Relaxed structures: R-3c Cr2O3(0001) on Fd-3m Si(111)

4 cells of Cr2O3(0001) on 7 of Si(111), with [11-20] along [2-31]; the film is strained by +2.8% and +2.8% in the plane and −1.7% along its normal. The learned potential PET-MAD placed the film on the substrate, for up to three pairs of terminations. DFT then relaxed up to 6 Å on each side of the interface, with the rest of the substrate held and the rest of the film rigid, and the same atoms of each slab alone.

The strained slab of R-3c Cr2O3(0001) alone (64 Cr and 96 O atoms), relaxed in r2SCAN+rVV10:
160
Lattice="-1.9202 9.9774 0 -7.6806 -6.6516 0 0 0 28.8" pbc="T T F"
Cr -7.466 -2.364 6.301
Cr -3.626 0.961 6.301
Cr -8.427 2.624 6.301
Cr -4.586 5.95 6.301
O -7.196 -4.106 6.659
O -4.31 -3.39 6.659
O -6.093 -1.259 6.659
O -3.356 -0.781 6.659
O -0.47 -0.064 6.659
O -8.156 0.882 6.659
O -5.27 1.599 6.66
O -2.252 2.067 6.659
O -7.053 3.729 6.659
O -4.316 4.208 6.659
O -1.43 4.924 6.659
O -3.212 7.055 6.659
Cr -5.546 -4.582 7.6
Cr -1.706 -1.256 7.6
Cr -6.506 0.407 7.6
Cr -2.666 3.733 7.6
Cr -4.586 -1.81 7.849
Cr -0.746 1.516 7.849
Cr -5.546 3.179 7.849
Cr -1.706 6.505 7.849
O -6.739 -5.597 8.852
O -5.828 -3.042 8.852
O -2.898 -2.271 8.852
O -7.699 -0.608 8.852
O -5.031 -0.118 8.851
O -1.988 0.284 8.852
O -6.788 1.947 8.852
O -3.859 2.718 8.852
O -1.19 3.208 8.851
O -5.991 4.871 8.851
O -2.948 5.273 8.852
O -2.15 8.197 8.851
Cr -7.466 -2.365 9.756
Cr -3.626 0.961 9.756
Cr -8.426 2.624 9.756
Cr -4.586 5.95 9.756
Cr -5.546 -4.582 10.155
Cr -1.705 -1.256 10.155
Cr -6.506 0.407 10.155
Cr -2.665 3.732 10.155
O -7.173 -3.889 11.052
O -4.131 -3.52 11.053
O -6.292 -1.349 11.052
O -3.332 -0.563 11.052
O -0.291 -0.194 11.053
O -8.133 1.1 11.052
O -5.092 1.469 11.053
O -2.452 1.977 11.052
O -7.252 3.64 11.052
O -4.292 4.425 11.052
O -1.251 4.794 11.053
O -3.412 6.965 11.052
Cr -4.586 -1.811 11.969
Cr -0.746 1.515 11.969
Cr -5.546 3.178 11.969
Cr -1.706 6.504 11.969
Cr -7.466 -2.365 12.368
Cr -3.626 0.961 12.368
Cr -8.426 2.624 12.368
Cr -4.586 5.949 12.368
O -6.959 -5.644 13.285
O -5.759 -2.826 13.285
O -3.119 -2.318 13.285
O -7.919 -0.655 13.285
O -4.879 -0.287 13.285
O -1.919 0.499 13.285
O -6.719 2.162 13.285
O -4.079 2.671 13.285
O -1.039 3.039 13.285
O -5.839 4.702 13.285
O -2.879 5.488 13.285
O -1.999 8.028 13.285
Cr -5.545 -4.582 14.2
Cr -1.705 -1.256 14.2
Cr -6.506 0.407 14.2
Cr -2.665 3.732 14.2
Cr -4.585 -1.811 14.6
Cr -0.745 1.515 14.6
Cr -5.545 3.178 14.6
Cr -1.705 6.504 14.6
O -7.012 -4.074 15.516
O -4.372 -3.566 15.514
O -6.212 -1.118 15.515
O -3.171 -0.749 15.516
O -0.532 -0.241 15.514
O -7.972 0.914 15.516
O -5.332 1.422 15.514
O -2.372 2.208 15.515
O -7.173 3.871 15.515
O -4.131 4.24 15.516
O -1.492 4.748 15.514
O -3.332 7.197 15.515
Cr -7.466 -2.365 16.432
Cr -3.626 0.961 16.432
Cr -8.426 2.624 16.432
Cr -4.586 5.95 16.432
Cr -5.546 -4.582 16.831
Cr -1.705 -1.256 16.831
Cr -6.506 0.407 16.831
Cr -2.665 3.732 16.831
O -6.799 -5.83 17.748
O -5.999 -2.872 17.747
O -2.959 -2.504 17.748
O -7.759 -0.841 17.748
O -4.799 -0.055 17.748
O -2.159 0.454 17.747
O -6.959 2.117 17.747
O -3.919 2.485 17.748
O -0.958 3.271 17.748
O -5.759 4.934 17.748
O -3.119 5.442 17.747
O -1.918 8.26 17.748
Cr -4.585 -1.81 18.549
Cr -0.745 1.516 18.549
Cr -5.545 3.179 18.549
Cr -1.705 6.505 18.549
Cr -7.465 -2.364 19.157
Cr -3.625 0.961 19.157
Cr -8.425 2.624 19.157
Cr -4.585 5.95 19.157
O -7.239 -4.112 19.978
O -4.29 -3.351 19.98
O -6.065 -1.298 19.981
O -3.398 -0.786 19.978
O -0.45 -0.025 19.98
O -8.199 0.877 19.978
O -5.251 1.638 19.98
O -2.225 2.028 19.981
O -7.025 3.691 19.981
O -4.359 4.202 19.978
O -1.41 4.964 19.98
O -3.185 7.017 19.981
Cr -5.544 -4.582 20.962
Cr -1.704 -1.256 20.962
Cr -6.505 0.407 20.962
Cr -2.664 3.733 20.962
Cr -4.583 -1.81 21.327
Cr -0.743 1.515 21.327
Cr -5.543 3.178 21.327
Cr -1.703 6.504 21.327
O -6.78 -5.591 22.178
O -5.8 -3.005 22.177
O -2.94 -2.265 22.178
O -7.74 -0.603 22.178
O -5.012 -0.159 22.177
O -1.959 0.321 22.177
O -6.76 1.984 22.177
O -3.9 2.723 22.178
O -1.172 3.167 22.177
O -5.972 4.83 22.177
O -2.919 5.31 22.177
O -2.132 8.156 22.177
Cr -7.464 -2.365 22.281
Cr -3.624 0.961 22.281
Cr -8.425 2.624 22.281
Cr -4.584 5.949 22.281
